Computed properties of CrTeBr (C2/m)

CrTeBr was built from CoTeBr (C2/m; itself a constructed crystal) by replacing Co by Cr.

Method
Our DFT code relaxed the cell in r2SCAN+rVV10, with our DFT code's soft PAW datasets, plane waves to 500 eV, Gaussian smearing of 0.02 eV. That geometry also served for the hybrid HSE06 (our DFT code). A copy was also relaxed with rVV10 (our DFT code).

Computing times, on virtual CPUs of a shared AMD EPYC server
Method | k-points | One run
r2SCAN+rVV10 (our DFT code) | 8×5×4 | 2.1 min on 2 CPUs
r2SCAN+rVV10 (VASP) | 8×5×4 | not given
rVV10 (our DFT code) | 8×5×4 | 91 s on 1 CPU
r2SCAN (VASP) | 8×5×4 | not given
HLE17 (VASP) | 8×5×4 | not given
TPSSh (VASP) | 4×3×3 | not given
HSE06 (our DFT code) | 5×3×3 | 66 s on 2 CPUs
PBEsol+DMFT (w2dynamics) | 10×6×10 | not given
One run is the wall time to compute the 6-atom cell from scratch, at fixed geometry with those k-points, plus any analysis of its bands, orbitals and charges, which differs between methods. Semilocal runs correct the energies, forces and stresses of HSE06 (our DFT code) for a coarse k-mesh, and a single run's time leaves them out. DMFT's k-points and times are for primitive cells, which can have fewer atoms, and one run covers its bands and all the iterations of its loop.

Spin-orbit coupling is left out of the properties listed below, though the crystal holds Te. The formation energy's elemental references include the Br2 molecule. The HSE06 k-mesh is coarse, which can put its gap about 0.05 eV off. The spins were started parallel, and another order may lie lower.

Properties
Property | r2SCAN+rVV10 | HSE06 | rVV10
Band gap (eV) | 0.57 | 0.90 | 0.41
Formation energy (eV/atom) | −0.838 | n/a | −0.552
Spin moment per atom (μB) | 1.00 | 1.00 | 1.00
Volume per atom (Å³) | 26.72 | n/a | 26.95
Bulk modulus (GPa) | n/a | n/a | 28
Harmonic-mean electron mass (m_e) | 0.592 | 0.533 | 0.555

In r2SCAN+rVV10 the valence edge is mainly Te p; the conduction edge is mainly Cr d. Dynamical mean-field theory (PBEsol+DMFT in w2dynamics; U = 5.7 eV and J = 0.7 eV on Cr d; a static U of 3 eV on Br p and 2 eV on Te p) describes the paramagnet at 600 K. Such results depend on U and J, and a gap is typically 0.6 eV off. The paramagnet is an insulator, whose states are 33% Cr d just below the gap and 44% just above. It has a gap of about 0.6 eV and unscreened d moments of up to 3.5 μB.

Stability
At 0 K, rVV10 finds no imaginary vibration at the zone centre.

Structure
data_CrTeBr
_symmetry_space_group_name_H-M 'C2/m'
_symmetry_Int_Tables_number 12
_cell_length_a 14.253
_cell_length_b 3.777
_cell_length_c 6.702
_cell_angle_alpha 90
_cell_angle_beta 117.28
_cell_angle_gamma 90
loop_
_atom_site_label
_atom_site_fract_x
_atom_site_fract_y
_atom_site_fract_z
Cr1 0.2517 0 0.2502
Br1 0.3646 0 0.0315
Te1 0.1301 0 0.4605

Cr has 3 Br at 2.63 to 2.65 and 3 Te at 2.68 to 2.69 Å.